Relaxed structures from a DFT study of these cases:
- a single W adatom on TiN(111), with a full layer of NH in the places of the next N
- a 2-atom W cluster on TiN(111), with a full layer of NH in the places of the next N
- a 3-atom W cluster on TiN(111), with a full layer of NH in the places of the next N
- a 4-atom W cluster on TiN(111), with a full layer of NH in the places of the next N
- a 5-atom W cluster on TiN(111), with a full layer of NH in the places of the next N
- a 6-atom W cluster on TiN(111), with a full layer of NH in the places of the next N

They can include metastable forms and reference structures, such as a clean host or a free molecule. Learned potentials proposed many of the starting structures, and made any amorphous part.

A slab (H12N48O12Ti48W5), relaxed in r2SCAN+rVV10 with the first 48 atoms held:
125
Lattice="10.3475 0 0 -5.1737 8.9612 0 0 0 28.9" pbc="T T F"
O 1.725 0 2
O 6.898 0 2
O -0.862 1.494 2
O 4.311 1.494 2
O 1.725 2.987 2
O 6.898 2.987 2
O -0.862 4.481 2
O 4.311 4.481 2
O -3.449 5.974 2
O 1.725 5.974 2
O -0.862 7.468 2
O 4.311 7.468 2
Ti 3.449 0 2.95
Ti 8.623 0 2.95
Ti 0.862 1.494 2.95
Ti 6.036 1.494 2.95
Ti -1.725 2.987 2.95
Ti 3.449 2.987 2.95
Ti 0.862 4.481 2.95
Ti 6.036 4.481 2.95
Ti -1.725 5.974 2.95
Ti 3.449 5.974 2.95
Ti -4.312 7.468 2.95
Ti 0.862 7.468 2.95
N 0 0 4.17
N 5.174 0 4.17
N 2.587 1.494 4.17
N 7.761 1.494 4.17
N 0 2.987 4.17
N 5.174 2.987 4.17
N -2.587 4.481 4.17
N 2.587 4.481 4.17
N 0 5.974 4.17
N 5.174 5.974 4.17
N -2.587 7.468 4.17
N 2.587 7.468 4.17
Ti 1.725 0 5.389
Ti 6.898 0 5.389
Ti -0.862 1.494 5.389
Ti 4.311 1.494 5.389
Ti 1.725 2.987 5.389
Ti 6.898 2.987 5.389
Ti -0.862 4.481 5.389
Ti 4.311 4.481 5.389
Ti -3.449 5.974 5.389
Ti 1.725 5.974 5.389
Ti -0.862 7.468 5.389
Ti 4.311 7.468 5.389
N 3.446 0.009 6.615
N 0.861 1.488 6.604
N 6.034 1.492 6.609
N 3.448 2.996 6.608
N 8.621 2.988 6.604
N 0.865 4.487 6.618
N 6.047 4.484 6.614
N -1.716 5.983 6.612
N 3.45 5.971 6.613
N 0.857 7.469 6.616
N 6.036 7.464 6.608
N 3.439 8.946 6.617
Ti 5.175 0.002 7.835
Ti 2.579 1.525 7.846
Ti 7.753 1.497 7.803
Ti -0.012 2.966 7.797
Ti 5.17 2.983 7.815
Ti -2.554 4.494 7.848
Ti 5.17 5.977 7.829
Ti -2.592 7.468 7.826
Ti 5.176 8.951 7.813
Ti 2.611 4.487 7.856
Ti -0.003 5.997 7.861
Ti 2.561 7.43 7.873
N 1.704 0.021 9.037
N 4.317 1.522 9.047
N 9.462 1.464 9.031
N 1.728 2.978 9.03
N 6.931 2.98 9.038
N -0.872 4.483 9.032
N 4.345 4.477 9.064
N -3.42 5.993 9.052
N 1.718 5.971 9.055
N 4.297 7.443 9.055
N -0.878 7.494 9.074
N 1.705 8.934 9.062
Ti 0.826 4.422 10.078
Ti 3.431 0.049 10.229
Ti 6.069 4.496 10.22
Ti 0.811 1.494 10.268
Ti 6.054 1.496 10.279
Ti -1.693 2.963 10.296
Ti 3.509 3.02 10.312
Ti 3.477 5.935 10.304
Ti 6.026 7.479 10.279
Ti 3.428 8.929 10.256
Ti -1.708 6.045 10.351
Ti 0.803 7.458 10.35
N 5.148 0.084 11.344
N 7.761 1.466 11.346
N 5.274 2.984 11.345
N 5.248 5.989 11.346
N 5.14 8.944 11.344
N -0.028 2.927 11.419
N -2.652 7.558 11.35
N 2.56 1.555 11.503
N -2.522 4.482 11.484
N 2.551 7.409 11.511
N 3.127 4.44 11.851
N -0.344 6.473 11.936
H 7.147 4.405 12.242
H 2.754 0.921 12.285
H 2.891 7.914 12.334
H -0.001 0.116 12.352
H 5.19 0.124 12.359
H 7.836 1.528 12.359
H 5.255 2.935 12.36
H 5.233 6.06 12.36
H -2.692 7.519 12.365
H 3.938 4.507 12.464
W 1.55 5.694 12.472
H -0.694 7.216 12.536
W 1.602 3.115 12.579
W -0.674 4.431 12.602
H -1.677 3.964 14.142
W -0.007 3.039 14.557
W 1.235 4.927 14.717

A slab (H12N48O12Ti48W5, net moment 1.5 μB), relaxed in RPBE with the first 48 atoms held:
125
Lattice="10.3475 0 0 -5.1737 8.9612 0 0 0 28.9" pbc="T T F"
O 1.725 0 2
O 6.898 0 2
O -0.862 1.494 2
O 4.311 1.494 2
O 1.725 2.987 2
O 6.898 2.987 2
O -0.862 4.481 2
O 4.311 4.481 2
O -3.449 5.974 2
O 1.725 5.974 2
O -0.862 7.468 2
O 4.311 7.468 2
Ti 3.449 0 2.95
Ti 8.623 0 2.95
Ti 0.862 1.494 2.95
Ti 6.036 1.494 2.95
Ti -1.725 2.987 2.95
Ti 3.449 2.987 2.95
Ti 0.862 4.481 2.95
Ti 6.036 4.481 2.95
Ti -1.725 5.974 2.95
Ti 3.449 5.974 2.95
Ti -4.312 7.468 2.95
Ti 0.862 7.468 2.95
N 0 0 4.17
N 5.174 0 4.17
N 2.587 1.494 4.17
N 7.761 1.494 4.17
N 0 2.987 4.17
N 5.174 2.987 4.17
N -2.587 4.481 4.17
N 2.587 4.481 4.17
N 0 5.974 4.17
N 5.174 5.974 4.17
N -2.587 7.468 4.17
N 2.587 7.468 4.17
Ti 1.725 0 5.389
Ti 6.898 0 5.389
Ti -0.862 1.494 5.389
Ti 4.311 1.494 5.389
Ti 1.725 2.987 5.389
Ti 6.898 2.987 5.389
Ti -0.862 4.481 5.389
Ti 4.311 4.481 5.389
Ti -3.449 5.974 5.389
Ti 1.725 5.974 5.389
Ti -0.862 7.468 5.389
Ti 4.311 7.468 5.389
N 3.444 0.01 6.644
N 0.859 1.494 6.641
N 6.033 1.492 6.648
N 3.452 2.985 6.649
N 8.617 2.985 6.647
N -1.723 5.979 6.647
N -4.313 7.469 6.646
N 0.867 7.469 6.643
N 3.445 8.952 6.648
N 0.865 4.483 6.65
N 6.038 4.478 6.651
N 3.457 5.973 6.651
Ti 10.335 0.013 7.906
Ti 2.562 1.507 7.904
Ti 7.753 1.48 7.887
Ti -0.004 2.99 7.875
Ti 5.177 2.981 7.903
Ti -2.572 4.49 7.921
Ti 2.603 4.48 7.898
Ti 0.006 5.98 7.894
Ti 5.192 5.977 7.909
Ti 2.584 7.445 7.91
Ti -2.587 7.477 7.888
Ti -0.012 8.937 7.904
N 1.719 0.005 9.126
N 4.309 1.495 9.115
N 9.492 1.473 9.113
N 1.711 2.982 9.127
N 6.908 2.998 9.139
N -0.874 4.496 9.128
N -3.435 5.983 9.133
N 1.71 5.972 9.136
N -0.854 7.484 9.121
N 4.309 7.452 9.132
N 1.711 8.945 9.129
N 4.33 4.483 9.15
Ti 3.486 0.063 10.311
Ti 8.634 2.864 10.315
Ti 0.866 4.46 10.256
Ti -1.74 6.083 10.289
Ti -4.299 7.495 10.316
Ti 0.862 1.434 10.387
Ti 6.043 1.506 10.37
Ti 3.45 2.99 10.362
Ti 6.014 4.491 10.403
Ti 3.392 5.939 10.372
Ti 0.848 7.523 10.407
Ti 3.442 8.928 10.36
N -2.502 4.453 11.382
N 5.161 0.032 11.488
N 2.59 1.484 11.501
N 7.751 1.482 11.501
N 5.188 2.992 11.523
N 2.534 4.454 11.5
N 2.567 7.464 11.495
N 5.15 8.925 11.492
H -1.475 4.558 11.622
N 5.065 5.994 11.734
N 0.017 2.957 11.798
N -2.701 7.427 11.782
N 0.007 5.981 11.873
H 1.009 3.244 11.995
H 0.975 5.603 12.038
H 4.889 7.006 11.965
H -2.496 8.396 12.141
H 5.167 0.039 12.509
H 0.001 0.063 12.511
H 7.75 1.34 12.52
H 2.629 1.574 12.519
H 5.062 2.849 12.536
H 2.662 4.439 12.519
H 2.568 7.492 12.516
W 7.503 4.101 13.3
W 5.502 5.481 13.64
W -0.592 3.192 13.734
W -2.849 6.704 13.705
W -0.62 5.547 13.781

A slab (H12N48O12Ti48W5, net moment 0.3 μB), relaxed in PBEsol with the first 48 atoms held:
125
Lattice="10.3475 0 0 -5.1737 8.9612 0 0 0 28.9" pbc="T T F"
O 1.725 0 2
O 6.898 0 2
O -0.862 1.494 2
O 4.311 1.494 2
O 1.725 2.987 2
O 6.898 2.987 2
O -0.862 4.481 2
O 4.311 4.481 2
O -3.449 5.974 2
O 1.725 5.974 2
O -0.862 7.468 2
O 4.311 7.468 2
Ti 3.449 0 2.95
Ti 8.623 0 2.95
Ti 0.862 1.494 2.95
Ti 6.036 1.494 2.95
Ti -1.725 2.987 2.95
Ti 3.449 2.987 2.95
Ti 0.862 4.481 2.95
Ti 6.036 4.481 2.95
Ti -1.725 5.974 2.95
Ti 3.449 5.974 2.95
Ti -4.312 7.468 2.95
Ti 0.862 7.468 2.95
N 0 0 4.17
N 5.174 0 4.17
N 2.587 1.494 4.17
N 7.761 1.494 4.17
N 0 2.987 4.17
N 5.174 2.987 4.17
N -2.587 4.481 4.17
N 2.587 4.481 4.17
N 0 5.974 4.17
N 5.174 5.974 4.17
N -2.587 7.468 4.17
N 2.587 7.468 4.17
Ti 1.725 0 5.389
Ti 6.898 0 5.389
Ti -0.862 1.494 5.389
Ti 4.311 1.494 5.389
Ti 1.725 2.987 5.389
Ti 6.898 2.987 5.389
Ti -0.862 4.481 5.389
Ti 4.311 4.481 5.389
Ti -3.449 5.974 5.389
Ti 1.725 5.974 5.389
Ti -0.862 7.468 5.389
Ti 4.311 7.468 5.389
N 3.449 0.012 6.598
N 0.866 1.49 6.598
N 6.034 1.493 6.607
N 3.449 2.986 6.606
N 8.621 2.977 6.602
N 0.865 4.48 6.603
N 6.032 4.477 6.605
N -1.723 5.978 6.6
N 3.451 5.979 6.607
N 0.868 7.475 6.598
N 6.034 7.468 6.6
N 3.447 8.949 6.606
Ti -0.004 0.007 7.832
Ti 2.575 1.502 7.836
Ti 7.752 1.474 7.822
Ti 0.005 2.983 7.801
Ti 5.171 2.978 7.833
Ti -2.578 4.476 7.82
Ti 2.605 4.484 7.822
Ti 0.017 5.985 7.804
Ti 5.182 5.982 7.829
Ti -2.587 7.483 7.806
Ti 2.573 7.458 7.844
Ti -0.007 8.943 7.838
N 1.734 0 9.019
N -0.844 1.46 9.005
N 4.31 1.5 9.032
N 1.721 2.984 9.022
N 6.904 2.987 9.03
N -0.865 4.478 8.988
N 4.318 4.488 9.039
N -3.443 5.982 9.001
N 1.696 5.981 9.026
N -0.854 7.494 9.018
N 4.313 7.463 9.035
N 1.707 8.95 9.047
Ti 0.862 4.464 10.121
Ti -1.734 6.058 10.104
Ti 3.47 0.089 10.2
Ti 0.87 1.423 10.235
Ti 6.034 1.501 10.235
Ti 8.651 2.842 10.19
Ti 3.439 3.007 10.237
Ti 6.002 4.503 10.233
Ti 3.372 5.951 10.218
Ti -4.279 7.5 10.201
Ti 3.447 8.93 10.233
Ti 0.847 7.528 10.271
N -2.492 4.446 11.07
N 2.596 1.503 11.344
N 5.156 8.914 11.349
N 5.14 0.017 11.367
N 2.52 4.466 11.36
H -1.504 4.651 11.435
N 2.553 7.466 11.355
N 7.739 1.553 11.453
N 0.058 2.926 11.517
N 5.234 3.041 11.451
N 5.065 6.025 11.454
N -0.101 5.87 11.713
N -2.667 7.281 11.652
H 1.014 3.286 11.805
H 4.907 7.017 11.804
H 0.909 5.608 11.891
H -1.791 7.784 11.965
H 0.051 0.036 12.373
H 5.226 0.074 12.388
H 7.744 1.093 12.379
H 2.583 1.488 12.369
H 4.905 2.72 12.38
H 2.616 4.449 12.389
H 2.592 7.455 12.38
W 7.34 3.737 12.813
W 5.446 5.214 13.236
W -0.755 2.946 13.355
W -2.969 6.379 13.475
W -0.82 5.223 13.563

A slab (H12N48O12Ti48W5, net moment 0.1 μB), relaxed in RPBE with the first 48 atoms held:
125
Lattice="10.3475 0 0 -5.1737 8.9612 0 0 0 28.9" pbc="T T F"
O 1.725 0 2
O 6.898 0 2
O -0.862 1.494 2
O 4.311 1.494 2
O 1.725 2.987 2
O 6.898 2.987 2
O -0.862 4.481 2
O 4.311 4.481 2
O -3.449 5.974 2
O 1.725 5.974 2
O -0.862 7.468 2
O 4.311 7.468 2
Ti 3.449 0 2.95
Ti 8.623 0 2.95
Ti 0.862 1.494 2.95
Ti 6.036 1.494 2.95
Ti -1.725 2.987 2.95
Ti 3.449 2.987 2.95
Ti 0.862 4.481 2.95
Ti 6.036 4.481 2.95
Ti -1.725 5.974 2.95
Ti 3.449 5.974 2.95
Ti -4.312 7.468 2.95
Ti 0.862 7.468 2.95
N 0 0 4.17
N 5.174 0 4.17
N 2.587 1.494 4.17
N 7.761 1.494 4.17
N 0 2.987 4.17
N 5.174 2.987 4.17
N -2.587 4.481 4.17
N 2.587 4.481 4.17
N 0 5.974 4.17
N 5.174 5.974 4.17
N -2.587 7.468 4.17
N 2.587 7.468 4.17
Ti 1.725 0 5.389
Ti 6.898 0 5.389
Ti -0.862 1.494 5.389
Ti 4.311 1.494 5.389
Ti 1.725 2.987 5.389
Ti 6.898 2.987 5.389
Ti -0.862 4.481 5.389
Ti 4.311 4.481 5.389
Ti -3.449 5.974 5.389
Ti 1.725 5.974 5.389
Ti -0.862 7.468 5.389
Ti 4.311 7.468 5.389
N 3.441 0.011 6.649
N 0.852 1.491 6.646
N 6.038 1.491 6.642
N -1.72 2.983 6.649
N 3.45 2.991 6.641
N -1.72 5.978 6.649
N 3.45 5.971 6.641
N -4.309 7.47 6.642
N 0.852 7.47 6.646
N 3.441 8.95 6.649
N 0.86 4.481 6.653
N 6.056 4.481 6.65
Ti 5.162 0.013 7.896
Ti 2.561 1.525 7.912
Ti 7.758 1.495 7.875
Ti -0.005 2.969 7.904
Ti 5.179 2.988 7.857
Ti -2.52 4.481 7.949
Ti 2.606 4.481 7.9
Ti -0.005 5.992 7.904
Ti 5.179 5.973 7.857
Ti 2.561 7.437 7.912
Ti -2.59 7.466 7.875
Ti 5.162 8.949 7.896
N 1.707 0.021 9.121
N 4.306 1.513 9.108
N 9.464 1.464 9.14
N 1.715 3.001 9.123
N 6.926 2.982 9.119
N 4.343 4.481 9.119
N -3.421 5.98 9.119
N 1.715 5.96 9.123
N 4.307 7.448 9.108
N -0.883 7.497 9.14
N 1.707 8.941 9.121
N -0.84 4.481 9.157
Ti 0.871 4.481 10.205
Ti 3.421 0.032 10.346
Ti 6.039 1.504 10.345
Ti 3.484 2.963 10.331
Ti 6.047 4.481 10.322
Ti 3.484 5.998 10.33
Ti 6.039 7.458 10.345
Ti 3.421 8.929 10.345
Ti 0.818 1.478 10.412
Ti 8.633 2.93 10.421
Ti -1.715 6.032 10.421
Ti 0.818 7.484 10.412
N 5.146 0.072 11.464
N 7.705 1.44 11.481
N 5.208 2.994 11.464
N 5.208 5.967 11.464
N -2.642 7.521 11.481
N 5.146 8.89 11.464
N -2.562 4.481 11.617
N 2.579 1.532 11.689
N 2.579 7.429 11.689
N 2.891 4.481 11.8
N -0.259 2.551 12.016
N -0.259 6.41 12.015
H 2.965 0.92 12.42
H 3.769 4.481 12.356
H 7.085 4.481 12.369
H 2.966 8.041 12.42
H 5.217 0.139 12.48
H 7.65 1.474 12.502
H 5.224 2.896 12.482
H 5.224 6.066 12.482
H -2.698 7.487 12.502
H 5.217 8.822 12.48
H -0.624 1.825 12.652
W 1.593 3.138 12.659
W 1.593 5.823 12.659
H -0.624 7.136 12.651
W -0.781 4.481 12.784
W 1.172 4.481 14.796
W -1.177 4.482 15.083

A slab (H12N48O12Ti48W5), relaxed in PBEsol with the first 48 atoms held:
125
Lattice="10.3475 0 0 -5.1737 8.9612 0 0 0 28.9" pbc="T T F"
O 1.725 0 2
O 6.898 0 2
O -0.862 1.494 2
O 4.311 1.494 2
O 1.725 2.987 2
O 6.898 2.987 2
O -0.862 4.481 2
O 4.311 4.481 2
O -3.449 5.974 2
O 1.725 5.974 2
O -0.862 7.468 2
O 4.311 7.468 2
Ti 3.449 0 2.95
Ti 8.623 0 2.95
Ti 0.862 1.494 2.95
Ti 6.036 1.494 2.95
Ti -1.725 2.987 2.95
Ti 3.449 2.987 2.95
Ti 0.862 4.481 2.95
Ti 6.036 4.481 2.95
Ti -1.725 5.974 2.95
Ti 3.449 5.974 2.95
Ti -4.312 7.468 2.95
Ti 0.862 7.468 2.95
N 0 0 4.17
N 5.174 0 4.17
N 2.587 1.494 4.17
N 7.761 1.494 4.17
N 0 2.987 4.17
N 5.174 2.987 4.17
N -2.587 4.481 4.17
N 2.587 4.481 4.17
N 0 5.974 4.17
N 5.174 5.974 4.17
N -2.587 7.468 4.17
N 2.587 7.468 4.17
Ti 1.725 0 5.389
Ti 6.898 0 5.389
Ti -0.862 1.494 5.389
Ti 4.311 1.494 5.389
Ti 1.725 2.987 5.389
Ti 6.898 2.987 5.389
Ti -0.862 4.481 5.389
Ti 4.311 4.481 5.389
Ti -3.449 5.974 5.389
Ti 1.725 5.974 5.389
Ti -0.862 7.468 5.389
Ti 4.311 7.468 5.389
N 3.442 0.01 6.602
N 0.851 1.491 6.603
N 6.038 1.491 6.597
N -1.721 2.984 6.606
N 3.452 2.989 6.596
N 0.86 4.481 6.607
N 6.058 4.481 6.605
N -1.72 5.978 6.606
N 3.452 5.973 6.596
N -4.309 7.47 6.597
N 0.851 7.47 6.603
N 3.442 8.952 6.602
Ti 5.16 0.017 7.82
Ti 2.562 1.518 7.833
Ti 7.756 1.489 7.803
Ti -0.007 2.971 7.831
Ti 5.186 2.988 7.787
Ti 2.609 4.481 7.819
Ti -0.008 5.99 7.831
Ti 5.186 5.974 7.787
Ti 2.562 7.444 7.833
Ti -2.592 7.473 7.802
Ti 5.16 8.945 7.82
Ti -2.522 4.481 7.872
N 1.707 0.012 9.018
N 4.308 1.507 9.004
N 9.463 1.462 9.029
N 1.719 2.995 9.016
N 6.92 2.982 9.017
N 4.346 4.481 9.012
N -3.427 5.98 9.017
N 1.719 5.967 9.016
N -0.885 7.5 9.029
N 4.308 7.455 9.004
N 1.707 8.949 9.018
N -0.836 4.481 9.059
Ti 0.894 4.481 10.071
Ti 3.421 0.027 10.22
Ti 6.036 1.503 10.215
Ti 3.489 2.948 10.175
Ti 6.043 4.481 10.2
Ti 3.489 6.014 10.175
Ti 6.036 7.458 10.216
Ti 3.422 8.935 10.22
Ti 0.821 1.459 10.254
Ti 8.617 2.928 10.264
Ti -1.731 6.034 10.264
Ti 0.821 7.503 10.253
N 5.144 0.065 11.315
N 7.709 1.45 11.331
N 5.188 3.004 11.317
N 5.188 5.958 11.317
N -2.638 7.511 11.331
N 5.144 8.897 11.315
N -2.563 4.481 11.434
N 2.573 1.529 11.506
N 2.572 7.433 11.506
N 2.821 4.481 11.552
N -0.251 2.564 11.789
N -0.25 6.397 11.788
H 3.778 4.48 11.997
H 2.98 0.914 12.234
H 7.102 4.481 12.213
H 2.977 8.046 12.236
H 5.245 0.113 12.334
H 5.201 2.883 12.336
H 5.201 6.078 12.336
H -5.103 8.848 12.334
H 7.667 1.517 12.355
H -0.629 1.824 12.413
W 1.584 3.135 12.428
W 1.584 5.826 12.428
H -0.629 7.138 12.411
H -2.68 7.444 12.355
W -0.765 4.481 12.538
W 1.188 4.481 14.521
W -1.131 4.482 14.807

A slab (H12N48O12Ti48W6, net moment 1.5 μB), relaxed in r2SCAN+rVV10 with the first 48 atoms held:
126
Lattice="10.3475 0 0 -5.1737 8.9612 0 0 0 28.9" pbc="T T F"
O 1.725 0 2
O 6.898 0 2
O -0.862 1.494 2
O 4.311 1.494 2
O 1.725 2.987 2
O 6.898 2.987 2
O -0.862 4.481 2
O 4.311 4.481 2
O -3.449 5.974 2
O 1.725 5.974 2
O -0.862 7.468 2
O 4.311 7.468 2
Ti 3.449 0 2.95
Ti 8.623 0 2.95
Ti 0.862 1.494 2.95
Ti 6.036 1.494 2.95
Ti -1.725 2.987 2.95
Ti 3.449 2.987 2.95
Ti 0.862 4.481 2.95
Ti 6.036 4.481 2.95
Ti -1.725 5.974 2.95
Ti 3.449 5.974 2.95
Ti -4.312 7.468 2.95
Ti 0.862 7.468 2.95
N 0 0 4.17
N 5.174 0 4.17
N 2.587 1.494 4.17
N 7.761 1.494 4.17
N 0 2.987 4.17
N 5.174 2.987 4.17
N -2.587 4.481 4.17
N 2.587 4.481 4.17
N 0 5.974 4.17
N 5.174 5.974 4.17
N -2.587 7.468 4.17
N 2.587 7.468 4.17
Ti 1.725 0 5.389
Ti 6.898 0 5.389
Ti -0.862 1.494 5.389
Ti 4.311 1.494 5.389
Ti 1.725 2.987 5.389
Ti 6.898 2.987 5.389
Ti -0.862 4.481 5.389
Ti 4.311 4.481 5.389
Ti -3.449 5.974 5.389
Ti 1.725 5.974 5.389
Ti -0.862 7.468 5.389
Ti 4.311 7.468 5.389
N 3.448 0 6.621
N 0.867 1.495 6.615
N 6.03 1.49 6.614
N -1.724 2.987 6.607
N 3.442 2.987 6.615
N 0.86 4.482 6.617
N 6.031 4.48 6.61
N -1.725 5.976 6.617
N 3.453 5.975 6.612
N -4.304 7.463 6.616
N 0.864 7.47 6.619
N 3.454 8.957 6.614
Ti 7.762 1.491 7.821
Ti -0.013 2.985 7.836
Ti 5.16 2.982 7.832
Ti 7.751 4.468 7.835
Ti 2.594 7.461 7.843
Ti -5.157 8.954 7.837
Ti 2.596 1.497 7.872
Ti 2.579 4.495 7.853
Ti -0.001 5.982 7.851
Ti 5.174 5.973 7.852
Ti -2.577 7.471 7.865
Ti -0.008 8.957 7.879
N 9.473 1.495 9.033
N 6.898 3.005 9.031
N -0.863 4.482 9.046
N 4.314 4.489 9.044
N 6.891 5.984 9.046
N 1.75 0.002 9.085
N 4.3 1.482 9.074
N 1.745 2.977 9.057
N 1.73 5.962 9.059
N -0.859 7.487 9.095
N 4.3 7.468 9.057
N 1.709 8.941 9.052
Ti 8.618 0.061 10.214
Ti 0.804 1.462 10.249
Ti 6.044 1.563 10.181
Ti 0.917 4.427 10.25
Ti 6.049 4.553 10.231
Ti -1.755 5.972 10.2
Ti 0.854 7.378 10.245
Ti 5.972 7.505 10.242
Ti 3.457 0.026 10.32
Ti 3.518 3.027 10.251
Ti 8.615 2.994 10.271
Ti 3.451 5.936 10.272
N 7.755 1.502 11.339
N 5.33 0.008 11.386
N -0.019 2.976 11.355
N 2.593 4.445 11.371
N 7.752 4.475 11.381
N 5.185 5.987 11.382
N 5.12 8.953 11.372
H 6.366 0.133 11.55
N 2.469 1.564 11.532
N -0.011 5.838 11.546
N -2.579 7.399 11.592
N 2.591 7.41 11.647
H 2.213 2.562 11.746
N 5.177 2.91 11.65
H -0.699 5.072 11.735
H -3.341 6.771 11.944
H 3.552 7.721 11.911
H 6.063 3.371 11.962
H 0.037 0.07 12.385
H 7.771 1.527 12.359
H -0.042 2.932 12.374
H -2.586 4.517 12.403
H 2.598 4.581 12.383
H 5.081 5.909 12.394
W 5.226 0.02 13.384
W 2.819 1.271 13.492
W 0.062 6.272 13.51
W -2 7.767 13.497
W 4.746 2.499 13.607
W 1.998 7.434 13.596

A slab (H12N48O12Ti48W6, net moment 1.1 μB), relaxed in r2SCAN+rVV10 with the first 48 atoms held:
126
Lattice="10.3475 0 0 -5.1737 8.9612 0 0 0 28.9" pbc="T T F"
O 1.725 0 2
O 6.898 0 2
O -0.862 1.494 2
O 4.311 1.494 2
O 1.725 2.987 2
O 6.898 2.987 2
O -0.862 4.481 2
O 4.311 4.481 2
O -3.449 5.974 2
O 1.725 5.974 2
O -0.862 7.468 2
O 4.311 7.468 2
Ti 3.449 0 2.95
Ti 8.623 0 2.95
Ti 0.862 1.494 2.95
Ti 6.036 1.494 2.95
Ti -1.725 2.987 2.95
Ti 3.449 2.987 2.95
Ti 0.862 4.481 2.95
Ti 6.036 4.481 2.95
Ti -1.725 5.974 2.95
Ti 3.449 5.974 2.95
Ti -4.312 7.468 2.95
Ti 0.862 7.468 2.95
N 0 0 4.17
N 5.174 0 4.17
N 2.587 1.494 4.17
N 7.761 1.494 4.17
N 0 2.987 4.17
N 5.174 2.987 4.17
N -2.587 4.481 4.17
N 2.587 4.481 4.17
N 0 5.974 4.17
N 5.174 5.974 4.17
N -2.587 7.468 4.17
N 2.587 7.468 4.17
Ti 1.725 0 5.389
Ti 6.898 0 5.389
Ti -0.862 1.494 5.389
Ti 4.311 1.494 5.389
Ti 1.725 2.987 5.389
Ti 6.898 2.987 5.389
Ti -0.862 4.481 5.389
Ti 4.311 4.481 5.389
Ti -3.449 5.974 5.389
Ti 1.725 5.974 5.389
Ti -0.862 7.468 5.389
Ti 4.311 7.468 5.389
N 3.44 0.021 6.615
N 0.858 1.496 6.615
N 6.038 1.493 6.608
N 3.456 2.996 6.619
N 8.626 2.979 6.612
N 0.865 4.478 6.623
N 6.046 4.48 6.614
N -1.727 5.984 6.61
N 3.454 5.963 6.617
N 0.86 7.467 6.611
N 6.032 7.47 6.608
N 3.444 8.943 6.617
Ti 5.167 0.005 7.814
Ti 10.344 0.004 7.826
Ti 7.758 1.471 7.831
Ti 5.188 2.987 7.835
Ti -2.553 4.477 7.846
Ti -0.013 5.981 7.832
Ti 5.189 5.974 7.836
Ti -2.593 7.492 7.822
Ti 2.569 1.543 7.869
Ti -0.009 2.978 7.859
Ti 2.601 4.477 7.868
Ti 2.575 7.42 7.868
N 1.716 0.012 9.042
N 6.915 2.976 9.038
N -3.442 5.985 9.033
N -0.878 7.498 9.042
N 1.719 8.944 9.042
N 4.309 1.515 9.053
N 9.469 1.462 9.055
N 1.718 3.008 9.072
N -0.859 4.484 9.072
N 4.342 4.479 9.075
N 1.718 5.959 9.063
N 4.3 7.44 9.063
Ti 0.845 4.508 10.129
Ti 0.842 1.452 10.232
Ti 6.07 4.477 10.245
Ti -1.78 6.008 10.222
Ti 0.861 7.511 10.228
Ti 3.442 0.035 10.263
Ti 6.054 1.485 10.271
Ti 3.503 3.013 10.312
Ti 8.584 2.954 10.252
Ti 3.488 5.935 10.348
Ti 6.031 7.471 10.275
Ti 3.454 8.942 10.259
N 5.165 0.021 11.354
N 7.748 1.446 11.369
N 5.275 2.968 11.352
N 5.263 5.987 11.364
N -2.603 7.51 11.353
N 5.155 8.929 11.365
N 2.583 1.535 11.541
N -2.496 4.495 11.491
N 2.522 7.361 11.511
N -0.172 6.214 11.582
N -0.176 2.75 11.691
N 3.161 4.473 11.899
H -0.602 7.042 12.006
H 2.813 0.897 12.309
H -0.562 1.981 12.256
H 7.176 4.49 12.259
H 2.767 7.942 12.316
H 5.253 0.043 12.368
H 7.698 1.521 12.384
H 5.277 2.882 12.365
H 5.273 6.049 12.379
H -2.655 7.402 12.365
H -5.094 8.9 12.378
W 1.66 3.167 12.496
H 3.986 4.433 12.497
W 1.56 5.702 12.632
W -0.711 4.523 12.769
W 1.143 3.802 14.842
W 0.576 6.105 14.874
W -1.211 4.503 15.085
